Relaxed structures: I41/amd YSi2(001) on I41/amd TiO2(112)

2 cells of YSi2(001) on 1 of TiO2(112), with [110] along [1-10]; the film is strained by −2.3% and −4.2% in the plane and +4.3% along its normal. The learned potential PET-MAD placed the film on the substrate, for up to three pairs of terminations. DFT then relaxed up to 6 Å on each side of the interface, with the rest of the substrate held and the rest of the film rigid, and the same atoms of each slab alone.

The interface (32 O, 16 Si, 16 Ti and 8 Y atoms), relaxed in r2SCAN+rVV10:
72
Lattice="5.3533 0 0 0 5.4594 0 0 0 46.08" pbc="T T F"
O 5.276 2.22 6.734
O 4.09 4.95 6.736
Ti 4.228 1.005 7.721
Ti 5.136 3.733 7.721
O 0.067 0.151 8.715
O 3.947 2.88 8.716
O 2.679 0.786 8.976
O 1.334 3.515 8.978
Ti 2.595 2.453 10.003
Ti 1.419 5.182 10
O 1.326 1.464 10.969
O 2.688 4.193 10.97
O 3.99 2.121 11.354
O 0.023 4.851 11.352
Ti 0 1.102 12.315
Ti 4.015 3.832 12.315
O 4.015 0.102 13.288
O 0 2.831 13.288
O 1.338 0.79 13.675
O 2.677 3.52 13.675
Ti 1.338 2.519 14.648
Ti 2.677 5.249 14.648
O 2.677 1.519 15.621
O 1.338 4.249 15.621
O 0 2.208 16.008
O 4.015 4.937 16.008
Ti 4.015 1.207 16.981
Ti 0 3.937 16.981
O 0 0.207 17.954
O 4.015 2.937 17.954
O 2.677 0.895 18.341
O 1.338 3.625 18.341
Ti 2.677 2.625 19.314
Ti 1.338 5.354 19.314
O 1.355 1.624 20.327
O 2.712 4.361 20.272
O 4.019 2.284 20.709
O 0.026 5.025 20.718
Ti 0.01 1.304 21.623
Ti 3.994 4.021 21.629
O 4.138 0.239 22.733
O 5.283 2.983 22.727
O 2.567 3.794 22.927
O 1.389 0.992 23.069
Ti 2.731 0.063 23.912
Ti 1.316 2.731 23.965
O 3.116 1.79 24.853
O 2.236 4.098 25.294
Si 3.788 3.215 25.497
Si 0.421 1.21 26.139
Y 0.579 3.933 27.104
Y 3.166 1.108 27.359
Si 3.238 3.832 28.241
Si 0.533 1.17 28.46
Si 4.533 2.555 29.697
Si 1.882 5.194 29.702
Y 1.866 2.521 30.924
Y 4.536 5.255 30.939
Si 4.54 2.516 32.148
Si 1.864 5.245 32.148
Si 3.204 1.15 33.497
Si 0.527 3.88 33.497
Y 0.527 1.149 34.652
Y 3.203 3.879 34.652
Si 3.202 1.147 35.86
Si 0.526 3.877 35.86
Si 1.869 2.518 37.181
Si 4.546 5.248 37.181
Y 4.544 2.518 38.35
Y 1.867 5.248 38.35
Si 1.864 2.518 39.494
Si 4.541 5.247 39.494

The strained slab of I41/amd YSi2(001) alone (16 Si and 8 Y atoms), relaxed in r2SCAN+rVV10:
24
Lattice="5.3533 0 0 0 5.4594 0 0 0 26.88" pbc="T T F"
Si 0.524 1.148 6.647
Si 3.201 3.877 6.647
Y 3.201 1.148 7.803
Y 0.524 3.877 7.803
Si 0.524 1.148 8.982
Si 3.201 3.878 8.982
Si 4.539 2.513 10.317
Si 1.862 5.242 10.317
Y 1.863 2.512 11.523
Y 4.539 5.242 11.523
Si 4.539 2.512 12.764
Si 1.863 5.242 12.764
Si 3.203 1.146 14.112
Si 0.526 3.876 14.112
Y 0.526 1.146 15.267
Y 3.203 3.875 15.267
Si 3.201 1.144 16.475
Si 0.525 3.874 16.475
Si 1.868 2.515 17.796
Si 4.545 5.245 17.796
Y 4.543 2.514 18.965
Y 1.866 5.244 18.965
Si 1.863 2.514 20.109
Si 4.54 5.244 20.109
